Relaxed surfaces of Bi3Sb2S2 (R-3m)

Miller indices refer to the conventional cell with roughly a = 4.2 Å, c = 40.4 Å. A slab's termination, or an adsorbate's site, needn't be the most stable one. Unless it was free, the lattice is the bulk crystal's, which may come from another functional.

A (0001) slab (3 Bi, 2 S and 2 Sb atoms), relaxed in RPBE:
7
Lattice="4.1736 0 0 -2.0868 3.6145 0 0 0 25.5687" pbc="T T F"
S 0 0 7.041
Bi 0 2.41 8.402
Sb 2.087 1.205 10.758
Bi 0 0 12.784
Sb 0 2.41 14.811
Bi 2.087 1.205 17.167
S 0 0 18.528

A (0001) slab with CO added as an adsorbate (9 Bi, 1 C, 1 O, 6 S and 6 Sb atoms), relaxed in RPBE with the first 15 atoms held:
23
Lattice="0 7.2289 0 -6.2604 3.6145 0 0 0 25.5687" pbc="T T F"
S 0 0 5.791
S -2.087 3.614 5.791
S -4.174 7.229 5.791
Bi -4.174 2.41 7.152
Bi 0 2.41 7.152
Bi -2.087 6.024 7.152
Sb -2.087 1.205 9.508
Sb -4.174 4.819 9.508
Sb 0 4.819 9.508
Bi 0 0 11.534
Bi -2.087 3.614 11.534
Bi -4.174 7.229 11.534
Sb -4.174 2.41 13.561
Sb 0 2.41 13.561
Sb -2.087 6.024 13.561
Bi -2.09 1.206 15.909
Bi -4.175 4.822 15.905
Bi -0.001 4.82 15.909
S -0.001 0.001 17.27
S -2.088 3.616 17.271
S -4.174 7.229 17.272
C -4.256 3.279 21.324
O -4.369 4.413 21.33

A (0001) slab with CO added as an adsorbate (9 Bi, 1 C, 1 O, 6 S and 6 Sb atoms), relaxed in RPBE with the first 15 atoms held:
23
Lattice="0 7.2289 0 -6.2604 3.6145 0 0 0 25.5687" pbc="T T F"
S 0 0 5.791
S -2.087 3.614 5.791
S -4.174 7.229 5.791
Bi -4.174 2.41 7.152
Bi 0 2.41 7.152
Bi -2.087 6.024 7.152
Sb -2.087 1.205 9.508
Sb -4.174 4.819 9.508
Sb 0 4.819 9.508
Bi 0 0 11.534
Bi -2.087 3.614 11.534
Bi -4.174 7.229 11.534
Sb -4.174 2.41 13.561
Sb 0 2.41 13.561
Sb -2.087 6.024 13.561
Bi -2.205 1.273 15.61
Bi 0 4.683 15.61
Bi -4.055 4.888 15.61
S -2.087 3.614 17.062
S -4.174 7.229 17.062
S 0 0 20.893
C 0 0 22.466
O 0 0 23.637

A (0001) slab with CO2H added as an adsorbate (9 Bi, 1 C, 1 H, 2 O, 6 S and 6 Sb atoms), relaxed in RPBE with the first 15 atoms held:
25
Lattice="0 7.2289 0 -6.2604 3.6145 0 0 0 25.5687" pbc="T T F"
S 0 0 5.791
S -2.087 3.614 5.791
S -4.174 7.229 5.791
Bi -4.174 2.41 7.152
Bi 0 2.41 7.152
Bi -2.087 6.024 7.152
Sb -2.087 1.205 9.508
Sb -4.174 4.819 9.508
Sb 0 4.819 9.508
Bi 0 0 11.534
Bi -2.087 3.614 11.534
Bi -4.174 7.229 11.534
Sb -4.174 2.41 13.561
Sb 0 2.41 13.561
Sb -2.087 6.024 13.561
Bi -2.208 1.342 15.67
Bi -4.053 4.954 15.675
Bi -6.259 8.353 15.837
S -2.101 3.62 17.161
S -4.158 7.234 17.161
S -6.255 10.765 17.436
C -6.23 10.293 19.228
H -6.192 4.957 19.553
O -6.24 9.153 19.612
O -6.197 4.126 20.066

A (0001) slab with CO2H added as an adsorbate (9 Bi, 1 C, 1 H, 2 O, 6 S and 6 Sb atoms), relaxed in RPBE with the first 15 atoms held:
25
Lattice="0 7.2289 0 -6.2604 3.6145 0 0 0 25.5687" pbc="T T F"
S 0 0 5.791
S -2.087 3.614 5.791
S -4.174 7.229 5.791
Bi -4.174 2.41 7.152
Bi 0 2.41 7.152
Bi -2.087 6.024 7.152
Sb -2.087 1.205 9.508
Sb -4.174 4.819 9.508
Sb 0 4.819 9.508
Bi 0 0 11.534
Bi -2.087 3.614 11.534
Bi -4.174 7.229 11.534
Sb -4.174 2.41 13.561
Sb 0 2.41 13.561
Sb -2.087 6.024 13.561
Bi -6.23 8.449 15.917
Bi -2.086 8.401 15.915
Bi -4.181 4.824 17.241
S -1.784 3.438 17.46
S -0.332 7.021 17.49
S -4.159 7.622 17.493
H -2.596 3.9 19.719
C -4.254 4.86 19.68
O -5.191 5.399 20.206
O -3.247 4.275 20.354
